Relaxed structures: I4/mcm Fe2B(101) on Pm-3m TlBr(110)

4 cells of Fe2B(101) on 3 of TlBr(110), with [10-1] along [1-11]; the film is strained by +3.6% and −4.7% in the plane and +0.6% along its normal. The learned potential PET-MAD placed the film on the substrate, for up to three pairs of terminations. DFT then relaxed up to 6 Å on each side of the interface, with the rest of the substrate held and the rest of the film rigid, and the same atoms of each slab alone.

The interface (28 B, 21 Br, 56 Fe and 21 Tl atoms), relaxed in r2SCAN+rVV10:
126
Lattice="3.9523 5.5893 0 -7.9045 5.5893 0 0 0 43.2" pbc="T T F"
Br -1.994 2.802 6.821
Br 1.959 2.802 6.821
Tl -3.969 5.584 6.815
Tl -0.016 5.584 6.815
Tl 3.936 5.584 6.815
Br -1.994 8.392 6.821
Tl -0.005 2.798 9.566
Br -5.939 5.594 9.558
Br -1.987 5.594 9.558
Br 1.966 5.594 9.558
Tl -3.958 8.387 9.566
Tl -0.005 8.387 9.566
Tl 0 0 12.438
Br -1.976 2.795 12.438
Br 1.976 2.795 12.438
Tl -3.952 5.589 12.438
Tl 0 5.589 12.438
Br -1.976 8.384 12.438
Tl -3.952 2.795 15.233
Tl 0 2.795 15.233
Br -5.928 5.589 15.233
Br -1.976 5.589 15.233
Br 1.976 5.589 15.233
Tl -3.952 8.384 15.233
Tl 0 0 18.027
Br -1.976 2.795 18.027
Br 1.976 2.795 18.027
Tl -3.952 5.589 18.027
Tl 0 5.589 18.027
Br -1.976 8.384 18.027
Br -5.906 5.565 20.735
Tl -0.009 2.765 20.759
Tl -3.923 2.869 20.783
Br -1.96 5.605 20.801
Br 2.029 5.619 20.77
Tl -3.929 8.415 20.803
Tl 0.131 5.684 23.528
Br 1.772 2.753 23.557
Br -1.978 8.259 23.631
Tl -4.195 5.728 23.705
Tl -3.928 11.036 23.862
Br -1.905 3.246 23.969
Fe -2.397 4.742 26.047
Fe -6.319 7.666 25.961
Fe -2.388 8.966 26.004
Fe 1.571 6.24 26.063
B -0.296 0.838 26.436
Fe -0.853 2.85 26.45
B -4.257 3.663 26.497
B -0.269 5.078 26.472
Fe -4.778 5.665 26.523
Fe -0.843 7.065 26.509
B -4.241 7.823 26.465
Fe -4.809 9.829 26.499
Fe 1.014 3.988 27.636
Fe -6.874 5.386 27.618
Fe -2.918 6.791 27.642
Fe -2.936 2.599 27.659
B 0.431 1.844 27.793
B -3.521 8.835 27.825
B -3.515 4.656 27.869
B 0.429 6.057 27.874
Fe -1.402 4.899 28.218
Fe 2.555 6.292 28.228
Fe -5.366 7.697 28.218
Fe -1.414 9.098 28.228
Fe -0.782 2.879 29.267
Fe -4.738 5.681 29.287
Fe -0.794 7.072 29.29
Fe -4.732 9.868 29.28
B -2.612 5.941 29.636
B 1.342 7.338 29.638
B -2.606 10.15 29.642
B 1.352 3.16 29.651
Fe -3.178 3.78 29.816
Fe 0.781 5.179 29.808
Fe -7.124 6.587 29.789
Fe -3.178 7.978 29.806
Fe -1.296 4.936 30.93
Fe 2.659 6.334 30.933
Fe -5.251 7.73 30.935
Fe -1.301 9.127 30.934
B -1.833 2.825 31.194
B 2.119 4.222 31.194
B -5.785 5.62 31.194
B -1.833 7.017 31.194
Fe 0.277 3.018 31.465
Fe -3.675 5.812 31.465
Fe 0.277 7.21 31.465
Fe -3.675 10.004 31.465
Fe -3.135 3.775 32.557
Fe 0.817 5.172 32.557
Fe -7.088 6.57 32.557
Fe -3.135 7.967 32.557
B -1.025 3.968 32.829
B 2.927 5.365 32.829
B -4.977 6.762 32.829
B -1.025 8.16 32.829
Fe -1.547 1.829 33.1
Fe -5.499 4.624 33.1
Fe -1.547 6.022 33.1
Fe -5.499 8.816 33.1
Fe 0.305 3.057 34.192
Fe -3.647 5.851 34.192
Fe 0.305 7.249 34.192
Fe -3.647 10.043 34.192
B -0.217 0.918 34.463
B -4.169 3.713 34.463
B -0.217 5.11 34.463
B -4.169 7.905 34.463
Fe -2.059 3.906 34.735
Fe 1.893 5.303 34.735
Fe -6.011 6.7 34.735
Fe -2.059 8.098 34.735
Fe -1.519 1.869 35.827
Fe -5.471 4.663 35.827
Fe -1.519 6.061 35.827
Fe -5.471 8.855 35.827
B 0.591 2.061 36.098
B -3.361 4.856 36.098
B 0.591 6.253 36.098
B -3.361 9.048 36.098
Fe 0.069 4.115 36.369
Fe -3.883 6.91 36.369
Fe 0.069 8.307 36.369
Fe -3.883 11.102 36.369

The strained slab of I4/mcm Fe2B(101) alone (28 B and 56 Fe atoms), relaxed in r2SCAN+rVV10:
84
Lattice="3.9523 5.5893 0 -7.9045 5.5893 0 0 0 24" pbc="T T F"
Fe -2.321 4.703 6.871
Fe 1.631 6.1 6.871
Fe -6.274 7.498 6.871
Fe -2.321 8.895 6.871
B -0.213 0.727 7.234
B -4.165 3.522 7.234
B -0.213 4.919 7.234
B -4.165 7.714 7.234
Fe -0.782 2.722 7.317
Fe -4.734 5.517 7.317
Fe -0.782 6.914 7.317
Fe -4.734 9.709 7.317
Fe -2.867 2.465 8.438
Fe 1.085 3.863 8.438
Fe -6.819 5.26 8.438
Fe -2.867 6.657 8.438
B 0.481 1.718 8.669
B -3.472 4.512 8.669
B 0.481 5.91 8.669
B -3.472 8.704 8.669
Fe -1.342 4.763 9.034
Fe 2.61 6.16 9.034
Fe -5.294 7.557 9.034
Fe -1.342 8.955 9.034
Fe -0.739 2.747 10.091
Fe -4.691 5.541 10.091
Fe -0.739 6.939 10.091
Fe -4.691 9.733 10.091
B 1.389 3.008 10.438
B -2.563 5.803 10.437
B 1.389 7.2 10.437
B -2.563 9.995 10.437
Fe -3.121 3.645 10.615
Fe 0.832 5.042 10.615
Fe -7.073 6.439 10.615
Fe -3.121 7.837 10.615
Fe -1.246 4.802 11.74
Fe 2.707 6.2 11.74
Fe -5.198 7.597 11.74
Fe -1.246 8.994 11.74
B -1.781 2.689 12
B 2.171 4.087 12
B -5.733 5.484 12
B -1.781 6.881 12
Fe 0.329 2.882 12.271
Fe -3.623 5.677 12.271
Fe 0.329 7.074 12.271
Fe -3.623 9.869 12.271
Fe -3.083 3.64 13.363
Fe 0.869 5.037 13.363
Fe -7.035 6.434 13.363
Fe -3.083 7.832 13.363
B -0.973 3.832 13.635
B 2.979 5.23 13.635
B -4.925 6.627 13.635
B -0.973 8.024 13.635
Fe -1.495 1.694 13.906
Fe -5.447 4.489 13.906
Fe -1.495 5.886 13.906
Fe -5.447 8.681 13.906
Fe 0.357 2.921 14.998
Fe -3.595 5.716 14.998
Fe 0.357 7.113 14.998
Fe -3.595 9.908 14.998
B -0.165 0.783 15.269
B -4.117 3.578 15.269
B -0.165 4.975 15.269
B -4.117 7.77 15.269
Fe -2.007 3.77 15.541
Fe 1.946 5.168 15.541
Fe -5.959 6.565 15.541
Fe -2.007 7.962 15.541
Fe -1.467 1.733 16.633
Fe -5.419 4.528 16.633
Fe -1.467 5.925 16.633
Fe -5.419 8.72 16.633
B 0.643 1.926 16.904
B -3.309 4.72 16.904
B 0.643 6.118 16.904
B -3.309 8.912 16.904
Fe 0.122 3.979 17.175
Fe -3.831 6.774 17.175
Fe 0.122 8.171 17.175
Fe -3.831 10.966 17.175
